Relaxed structures from a DFT study of Hf on Si's site at the coherent twin boundary on (111) in SiC (F-43m)

They can include metastable forms and reference structures, such as a clean host or a free molecule. Learned potentials proposed many of the starting structures, and made any amorphous part.

A guest at one site (C168HfSi167), relaxed in r2SCAN:
336
Lattice="9.2414 -5.3355 0 0 10.671 0 0 0 35.2273" pbc="T T T"
C 4.621 -2.668 1.871
C 7.703 -2.668 1.871
C 0.001 0 1.872
C 3.081 0 1.873
C 6.162 0 1.872
C 1.541 2.667 1.873
C 4.622 2.667 1.873
C 7.702 2.667 1.871
C 0.001 5.335 1.871
C 3.081 5.335 1.872
C 6.162 5.335 1.871
C 1.541 8.003 1.871
Si 6.162 -3.557 2.496
Si 1.541 -0.889 2.499
Si 4.622 -0.889 2.499
Si 7.703 -0.89 2.498
Si 0.001 1.778 2.499
Si 3.081 1.778 2.5
Si 6.162 1.778 2.499
Si 1.541 4.446 2.499
Si 4.622 4.446 2.499
Si 7.702 4.446 2.498
Si 0.001 7.114 2.496
Si 3.081 7.114 2.498
C 6.162 -3.557 4.379
C 1.541 -0.89 4.385
C 4.622 -0.89 4.385
C 7.703 -0.89 4.384
C 0.001 1.778 4.385
C 3.081 1.778 4.386
C 6.162 1.778 4.385
C 1.541 4.446 4.385
C 4.622 4.446 4.385
C 7.701 4.446 4.384
C 0.001 7.114 4.379
C 3.081 7.115 4.384
Si 7.7 -4.446 5.008
Si 3.081 -1.779 5.012
Si 6.162 -1.781 5.008
Si 1.541 0.889 5.012
Si 4.622 0.889 5.012
Si 7.704 0.89 5.008
Si 0.001 3.557 5.012
Si 3.081 3.557 5.012
Si 6.162 3.557 5.012
Si 1.54 6.226 5.008
Si 4.623 6.226 5.008
Si 0 8.89 5.008
C 3.081 -1.778 6.898
C 6.164 -1.783 6.892
C 1.539 0.888 6.899
C 4.624 0.888 6.899
C 7.706 0.889 6.892
C 0.001 3.557 6.898
C 3.081 3.56 6.899
C 6.161 3.557 6.898
C 9.24 3.553 6.892
C 1.538 6.229 6.892
C 4.624 6.229 6.892
C 7.697 6.225 6.892
Si 4.623 -2.666 7.53
Si 7.703 -2.67 7.53
Si 3.081 -0.001 7.53
Si 6.171 -0.006 7.517
Si 1.54 2.668 7.53
Si 4.622 2.668 7.53
Si 7.701 2.665 7.53
Si 0.003 5.336 7.53
Si 3.081 5.347 7.518
Si 6.159 5.336 7.53
Si 9.232 5.33 7.518
Si 1.539 8.005 7.53
C 4.624 -2.662 9.424
C 7.706 -2.673 9.424
C 3.081 0.001 9.425
C 6.183 -0.013 9.398
C 1.542 2.667 9.425
C 4.62 2.667 9.425
C 7.698 2.662 9.424
C 0.007 5.335 9.424
C 6.155 5.335 9.424
C 9.22 5.323 9.398
C 3.081 5.361 9.398
C 1.538 8.009 9.424
Si 1.511 0.872 10.023
Si 4.651 0.872 10.023
Si 3.081 3.592 10.023
Si 3.081 -1.776 10.053
Si 6.17 -1.783 10.051
Si 7.709 0.884 10.051
Si 0.003 3.556 10.053
Si 6.159 3.556 10.053
Si 9.233 3.553 10.051
Si 1.541 6.234 10.051
Si 4.62 6.234 10.051
Si 7.694 6.219 10.051
C 3.081 -1.773 11.943
C 6.184 -1.801 11.942
C 1.378 0.795 11.875
C 4.783 0.795 11.875
C 7.732 0.88 11.942
C 9.219 3.535 11.942
C 0.006 3.554 11.943
C 6.156 3.554 11.943
C 3.081 3.744 11.875
C 7.671 6.216 11.942
C 1.533 6.255 11.942
C 4.628 6.255 11.942
Si 6.161 -3.557 12.575
Si 9.2 -3.568 12.568
Si 4.651 -0.92 12.568
Si 7.708 -0.893 12.574
Hf 3.081 1.778 12.578
Si 6.203 1.768 12.568
Si 7.695 4.442 12.574
Si 1.529 4.487 12.568
Si 4.633 4.487 12.568
Si 0 7.114 12.575
Si 3.081 7.122 12.574
Si 1.511 9.751 12.568
C 6.161 -3.557 14.467
C 1.541 -0.89 14.465
C 4.621 -0.89 14.465
C 7.702 -0.89 14.464
C 0 1.779 14.465
C 6.161 1.779 14.465
C 1.54 4.446 14.465
C 4.621 4.446 14.465
C 7.701 4.446 14.464
C 0 7.114 14.467
C 3.081 7.114 14.464
C 3.081 1.778 14.671
Si 7.699 -2.667 15.097
Si 0 0 15.095
Si 3.081 -0.018 15.139
Si 6.161 0 15.095
Si 9.24 0.001 15.097
Si 1.525 2.676 15.139
Si 4.636 2.676 15.139
Si 7.703 2.669 15.097
Si 3.081 5.335 15.095
Si 6.163 5.336 15.097
Si 1.54 8.001 15.097
Si 4.621 8.001 15.097
C 7.699 -2.666 16.986
C 0.001 0.001 16.984
C 3.081 -0.02 17.018
C 6.16 0.001 16.984
C 9.239 0 16.986
C 1.523 2.677 17.018
C 4.638 2.677 17.018
C 7.703 2.67 16.986
C 3.081 5.334 16.984
C 6.164 5.336 16.986
C 1.541 8 16.986
C 4.62 8 16.986
Si 7.703 -4.445 17.613
Si 6.159 -1.778 17.613
Si 9.232 -1.773 17.629
Si 1.539 0.888 17.624
Si 4.623 0.888 17.624
Si 7.7 0.891 17.613
Si 3.081 3.559 17.624
Si 6.171 3.563 17.629
Si 1.539 6.222 17.613
Si 4.622 6.222 17.613
Si 0.002 8.893 17.613
Si 3.081 8.881 17.629
C 7.703 -4.445 19.501
C 6.16 -1.778 19.501
C 9.235 -1.775 19.512
C 1.539 0.888 19.508
C 4.622 0.888 19.508
C 7.7 0.89 19.501
C 3.081 3.558 19.508
C 6.167 3.56 19.512
C 1.54 6.223 19.501
C 4.621 6.223 19.501
C 0.002 8.893 19.501
C 3.081 8.885 19.512
Si 6.161 -3.557 20.128
Si 9.24 -3.556 20.133
Si 4.62 -0.891 20.133
Si 7.697 -0.887 20.134
Si 3.081 1.778 20.133
Si 6.162 1.78 20.133
Si 1.539 4.446 20.133
Si 4.623 4.446 20.133
Si 7.705 4.448 20.134
Si 0 7.114 20.128
Si 3.081 7.109 20.134
Si 1.541 9.78 20.133
C 6.161 -3.557 22.015
C 1.541 -0.89 22.019
C 4.621 -0.89 22.019
C 7.699 -0.888 22.019
C 0 1.778 22.019
C 3.081 1.778 22.019
C 6.162 1.778 22.019
C 1.54 4.446 22.019
C 4.622 4.446 22.019
C 7.704 4.447 22.019
C 0 7.114 22.015
C 3.081 7.111 22.019
Si 7.701 -2.668 22.644
Si 0.001 0 22.645
Si 3.081 -0.001 22.644
Si 6.16 0 22.645
Si 1.54 2.668 22.644
Si 4.621 2.668 22.644
Si 7.702 2.668 22.644
Si -0.001 5.336 22.644
Si 3.081 5.334 22.645
Si 6.162 5.336 22.644
Si 1.541 8.002 22.644
Si 4.621 8.002 22.644
C 4.621 -2.669 24.529
C 7.701 -2.668 24.529
C 0.001 0 24.53
C 3.081 -0.001 24.53
C 6.161 0 24.53
C 1.541 2.667 24.53
C 4.621 2.667 24.53
C 7.702 2.668 24.529
C 0 5.335 24.529
C 3.081 5.335 24.53
C 6.162 5.335 24.529
C 1.541 8.002 24.529
Si 7.702 -4.446 25.161
Si 3.081 -1.779 25.16
Si 6.161 -1.779 25.161
Si 1.541 0.889 25.161
Si 4.621 0.889 25.161
Si 7.702 0.889 25.161
Si 0 3.557 25.16
Si 3.081 3.556 25.161
Si 6.162 3.557 25.16
Si 1.541 6.224 25.161
Si 4.621 6.224 25.161
Si 0.001 8.892 25.161
C 7.702 -4.447 27.052
C 3.081 -1.779 27.051
C 6.162 -1.779 27.052
C 1.541 0.889 27.052
C 4.621 0.889 27.052
C 7.702 0.889 27.052
C 0.001 3.557 27.051
C 3.081 3.556 27.052
C 6.162 3.557 27.051
C 1.541 6.224 27.052
C 4.621 6.224 27.052
C 0.001 8.892 27.052
Si 4.621 -2.668 27.676
Si 7.702 -2.668 27.676
Si 0.001 0 27.676
Si 3.081 0 27.676
Si 6.162 0 27.676
Si 1.541 2.667 27.676
Si 4.622 2.667 27.676
Si 7.702 2.667 27.676
Si 0.001 5.335 27.676
Si 3.081 5.335 27.676
Si 6.162 5.335 27.676
Si 1.541 8.003 27.676
C 4.622 -2.668 29.562
C 7.702 -2.668 29.562
C 0.001 0 29.562
C 3.081 0 29.562
C 6.162 0 29.562
C 1.541 2.667 29.562
C 4.622 2.667 29.562
C 7.702 2.667 29.562
C 0.001 5.335 29.562
C 3.081 5.335 29.562
C 6.162 5.335 29.562
C 1.541 8.003 29.562
Si 6.162 -3.557 30.189
Si 1.541 -0.89 30.189
Si 4.622 -0.89 30.189
Si 7.702 -0.89 30.189
Si 0.001 1.778 30.189
Si 3.081 1.778 30.189
Si 6.162 1.778 30.189
Si 1.541 4.446 30.189
Si 4.622 4.446 30.189
Si 7.702 4.446 30.189
Si 0.001 7.114 30.189
Si 3.081 7.114 30.189
C 6.162 -3.557 32.074
C 1.541 -0.89 32.074
C 4.622 -0.89 32.074
C 7.702 -0.89 32.074
C 0.001 1.778 32.074
C 3.081 1.778 32.075
C 6.162 1.778 32.074
C 1.541 4.446 32.074
C 4.622 4.446 32.074
C 7.702 4.446 32.074
C 0.001 7.114 32.074
C 3.081 7.114 32.074
Si 7.702 -4.447 32.701
Si 3.081 -1.779 32.701
Si 6.162 -1.779 32.701
Si 1.541 0.889 32.701
Si 4.622 0.889 32.701
Si 7.702 0.889 32.701
Si 0.001 3.557 32.701
Si 3.081 3.557 32.701
Si 6.162 3.557 32.701
Si 1.541 6.224 32.701
Si 4.622 6.224 32.701
Si 0.001 8.892 32.701
C 7.702 -4.447 34.587
C 3.081 -1.778 34.586
C 6.162 -1.779 34.587
C 1.541 0.889 34.587
C 4.622 0.889 34.587
C 7.702 0.889 34.587
C 0.001 3.557 34.586
C 3.081 3.557 34.587
C 6.162 3.557 34.586
C 1.541 6.225 34.587
C 4.622 6.225 34.587
C 0.001 8.892 34.587
Si 4.622 -2.668 35.213
Si 7.702 -2.668 35.213
Si 0.001 0 35.213
Si 3.081 0 35.214
Si 6.162 0 35.213
Si 1.541 2.667 35.214
Si 4.622 2.667 35.214
Si 7.702 2.667 35.213
Si 0.001 5.335 35.213
Si 3.081 5.335 35.213
Si 6.162 5.335 35.213
Si 1.541 8.003 35.213

A guest at one site (C168HfSi167), relaxed in r2SCAN:
336
Lattice="9.2414 -5.3355 0 0 10.671 0 0 0 35.2273" pbc="T T T"
C 4.622 -2.668 1.874
C 7.702 -2.668 1.875
C 0.001 0 1.875
C 3.081 0 1.875
C 6.162 0 1.874
C 1.541 2.667 1.875
C 4.621 2.667 1.874
C 7.702 2.668 1.875
C 0.001 5.335 1.874
C 3.081 5.335 1.874
C 6.162 5.335 1.875
C 1.541 8.003 1.875
Si 6.162 -3.557 2.501
Si 1.541 -0.89 2.501
Si 4.622 -0.89 2.501
Si 7.702 -0.889 2.501
Si 0.001 1.778 2.501
Si 3.081 1.778 2.501
Si 6.162 1.778 2.501
Si 1.541 4.446 2.501
Si 4.622 4.446 2.501
Si 7.702 4.446 2.501
Si 0.001 7.114 2.501
Si 3.082 7.114 2.501
C 6.162 -3.557 4.387
C 1.541 -0.89 4.387
C 4.622 -0.89 4.386
C 7.702 -0.889 4.386
C 0.001 1.778 4.387
C 3.081 1.778 4.387
C 6.161 1.778 4.386
C 1.541 4.446 4.386
C 4.621 4.446 4.386
C 7.702 4.446 4.387
C 0.001 7.114 4.387
C 3.082 7.114 4.386
Si 7.702 -4.446 5.013
Si 3.082 -1.779 5.013
Si 6.162 -1.778 5.013
Si 1.541 0.889 5.013
Si 4.622 0.888 5.013
Si 7.701 0.889 5.013
Si 0.001 3.557 5.013
Si 3.081 3.557 5.013
Si 6.161 3.557 5.013
Si 1.542 6.225 5.013
Si 4.621 6.224 5.013
Si 0.001 8.892 5.013
C 7.702 -4.446 6.899
C 3.082 -1.779 6.899
C 6.163 -1.778 6.897
C 1.541 0.889 6.899
C 4.621 0.888 6.897
C 7.701 0.89 6.897
C 0.001 3.558 6.899
C 3.08 3.558 6.897
C 6.16 3.556 6.899
C 1.542 6.225 6.897
C 4.621 6.223 6.897
C 0.001 8.893 6.899
Si 4.625 -2.67 7.527
Si 7.702 -2.668 7.53
Si 0.001 0 7.531
Si 3.081 0 7.53
Si 6.162 0 7.531
Si 1.541 2.668 7.53
Si 4.618 2.666 7.527
Si 7.702 2.668 7.53
Si 0.001 5.339 7.528
Si 3.081 5.335 7.531
Si 6.161 5.335 7.53
Si 1.541 8.003 7.53
C 4.629 -2.672 9.416
C 7.703 -2.667 9.421
C 0 0 9.423
C 3.081 -0.002 9.421
C 6.161 0 9.425
C 1.539 2.669 9.421
C 4.614 2.663 9.416
C 7.7 2.669 9.421
C 0 5.344 9.416
C 3.081 5.335 9.425
C 6.161 5.334 9.421
C 1.542 8.004 9.421
Si 7.701 -4.446 10.047
Si 3.091 -1.784 10.036
Si 6.164 -1.78 10.049
Si 1.541 0.889 10.047
Si 4.619 0.887 10.049
Si 7.701 0.892 10.049
Si 0 3.568 10.036
Si 3.078 3.556 10.049
Si 6.151 3.551 10.036
Si 1.541 6.228 10.049
Si 4.624 6.223 10.049
Si 0 8.892 10.047
C 7.702 -4.447 11.937
C 3.102 -1.791 11.91
C 6.167 -1.78 11.937
C 1.54 0.889 11.937
C 4.617 0.885 11.937
C 7.7 0.895 11.937
C 6.14 3.545 11.91
C 0 3.581 11.91
C 3.075 3.555 11.937
C 1.542 6.231 11.937
C 4.625 6.22 11.937
C 0 8.894 11.937
Si 1.57 -0.906 12.537
Si 0 1.813 12.537
Si 7.672 4.429 12.537
Si 6.164 -3.558 12.568
Si 4.628 -0.894 12.565
Si 7.702 -0.88 12.565
Si 3.078 1.777 12.568
Si 6.153 1.775 12.565
Si 4.614 4.441 12.565
Si 1.54 4.455 12.565
Si 0 7.117 12.568
Si 3.089 7.11 12.565
C 1.702 -0.982 14.39
C 0 1.965 14.39
C 7.54 4.353 14.39
C 6.166 -3.56 14.459
C 4.651 -0.898 14.458
C 7.694 -0.859 14.458
C 3.076 1.776 14.459
C 6.139 1.757 14.458
C 4.591 4.438 14.458
C 1.548 4.476 14.458
C 0 7.12 14.459
C 3.103 7.092 14.458
Si 4.627 -2.672 15.089
Si 7.69 -2.627 15.083
Hf 0 0 15.095
Si 3.122 -0.01 15.083
Si 6.161 0 15.09
Si 7.672 2.637 15.083
Si 1.552 2.709 15.083
Si 4.614 2.664 15.089
Si 0 5.343 15.089
Si 3.081 5.335 15.09
Si 6.12 5.325 15.083
Si 1.57 7.973 15.083
C 4.621 -2.668 16.98
C 7.701 -2.668 16.98
C 3.081 0 16.98
C 6.161 0 16.982
C 1.541 2.668 16.98
C 4.621 2.668 16.98
C 7.702 2.667 16.98
C 0 5.336 16.98
C 3.081 5.335 16.982
C 6.161 5.336 16.98
C 1.54 8.003 16.98
C 0 0 17.188
Si 3.081 -1.779 17.61
Si 6.159 -1.778 17.612
Si 4.623 0.89 17.612
Si 7.701 0.887 17.612
Si 0 3.557 17.61
Si 3.083 3.558 17.612
Si 6.161 3.557 17.61
Si 1.54 6.223 17.612
Si 4.619 6.226 17.612
Si 7.686 -4.438 17.655
Si 1.555 0.898 17.655
Si 0 8.875 17.655
C 7.684 -4.437 19.534
C 3.079 -1.778 19.5
C 6.158 -1.778 19.501
C 1.558 0.899 19.534
C 4.623 0.891 19.501
C 7.702 0.886 19.501
C 0 3.555 19.5
C 3.084 3.557 19.501
C 6.162 3.558 19.5
C 1.54 6.222 19.501
C 4.619 6.227 19.501
C 0 8.873 19.534
Si 6.151 -3.551 20.145
Si 1.542 -0.89 20.139
Si 4.62 -0.887 20.129
Si 7.7 -0.892 20.129
Si 0 1.78 20.139
Si 3.091 1.784 20.145
Si 6.164 1.779 20.129
Si 1.541 4.444 20.129
Si 4.622 4.448 20.129
Si 7.7 4.445 20.139
Si 0 7.102 20.145
Si 3.078 7.114 20.129
C 6.155 -3.554 22.027
C 1.542 -0.89 22.024
C 4.62 -0.888 22.017
C 7.701 -0.891 22.017
C 0 1.779 22.024
C 3.087 1.782 22.027
C 6.163 1.779 22.017
C 1.541 4.445 22.017
C 4.622 4.447 22.017
C 7.701 4.445 22.024
C 0 7.107 22.027
C 3.079 7.114 22.017
Si 4.617 -2.666 22.649
Si 7.7 -2.668 22.648
Si 0 0 22.648
Si 3.082 0.001 22.648
Si 6.161 0 22.643
Si 1.542 2.668 22.648
Si 4.625 2.67 22.649
Si 7.702 2.666 22.648
Si 0 5.331 22.649
Si 3.081 5.335 22.643
Si 6.16 5.337 22.648
Si 1.54 8.001 22.648
C 4.619 -2.667 24.533
C 7.701 -2.668 24.533
C 0.001 0 24.533
C 3.082 0 24.533
C 6.161 0 24.53
C 1.541 2.668 24.533
C 4.624 2.669 24.533
C 7.702 2.667 24.533
C 0.001 5.333 24.533
C 3.081 5.335 24.53
C 6.161 5.335 24.533
C 1.541 8.002 24.533
Si 7.701 -4.446 25.164
Si 3.08 -1.778 25.165
Si 6.161 -1.779 25.163
Si 1.541 0.889 25.164
Si 4.622 0.889 25.163
Si 7.702 0.888 25.163
Si 0.001 3.556 25.165
Si 3.082 3.557 25.163
Si 6.162 3.557 25.165
Si 1.541 6.223 25.163
Si 4.621 6.225 25.163
Si 0.001 8.892 25.164
C 7.702 -4.447 27.055
C 3.081 -1.779 27.055
C 6.161 -1.779 27.054
C 1.541 0.889 27.055
C 4.622 0.889 27.054
C 7.702 0.888 27.054
C 0.001 3.556 27.055
C 3.082 3.557 27.054
C 6.162 3.557 27.055
C 1.541 6.224 27.054
C 4.621 6.224 27.054
C 0.001 8.892 27.055
Si 4.621 -2.668 27.679
Si 7.702 -2.668 27.679
Si 0.001 0 27.679
Si 3.081 0 27.679
Si 6.162 0 27.679
Si 1.541 2.667 27.679
Si 4.622 2.667 27.679
Si 7.702 2.667 27.679
Si 0.001 5.335 27.679
Si 3.081 5.335 27.679
Si 6.162 5.335 27.679
Si 1.541 8.003 27.679
C 4.622 -2.668 29.565
C 7.702 -2.668 29.565
C 0.001 0 29.565
C 3.081 0 29.565
C 6.162 0 29.565
C 1.541 2.667 29.565
C 4.622 2.667 29.565
C 7.702 2.667 29.565
C 0.001 5.335 29.565
C 3.081 5.335 29.565
C 6.162 5.335 29.565
C 1.541 8.003 29.565
Si 6.162 -3.557 30.192
Si 1.541 -0.89 30.191
Si 4.622 -0.89 30.192
Si 7.702 -0.89 30.192
Si 0.001 1.778 30.191
Si 3.081 1.778 30.192
Si 6.162 1.778 30.192
Si 1.541 4.446 30.192
Si 4.622 4.446 30.192
Si 7.702 4.446 30.191
Si 0.001 7.114 30.192
Si 3.081 7.114 30.192
C 6.162 -3.557 32.077
C 1.541 -0.89 32.077
C 4.622 -0.89 32.077
C 7.702 -0.89 32.077
C 0.001 1.778 32.077
C 3.081 1.778 32.077
C 6.162 1.778 32.077
C 1.541 4.446 32.077
C 4.622 4.446 32.077
C 7.702 4.446 32.077
C 0.001 7.114 32.077
C 3.081 7.114 32.077
Si 7.702 -4.447 32.704
Si 3.081 -1.779 32.704
Si 6.162 -1.779 32.704
Si 1.541 0.889 32.704
Si 4.622 0.889 32.704
Si 7.702 0.889 32.704
Si 0.001 3.557 32.704
Si 3.081 3.557 32.704
Si 6.162 3.557 32.704
Si 1.541 6.224 32.704
Si 4.622 6.224 32.704
Si 0.001 8.892 32.704
C 7.702 -4.447 34.59
C 3.081 -1.779 34.59
C 6.162 -1.779 34.59
C 1.541 0.889 34.59
C 4.622 0.889 34.59
C 7.702 0.889 34.59
C 0.001 3.557 34.59
C 3.081 3.557 34.59
C 6.162 3.557 34.59
C 1.541 6.224 34.59
C 4.622 6.224 34.59
C 0.001 8.892 34.59
Si 4.622 -2.668 35.216
Si 7.702 -2.668 35.216
Si 0.001 0 35.216
Si 3.081 0 35.216
Si 6.162 0 35.216
Si 1.541 2.667 35.216
Si 4.622 2.667 35.216
Si 7.702 2.667 35.216
Si 0.001 5.335 35.216
Si 3.081 5.335 35.216
Si 6.162 5.335 35.216
Si 1.541 8.003 35.216
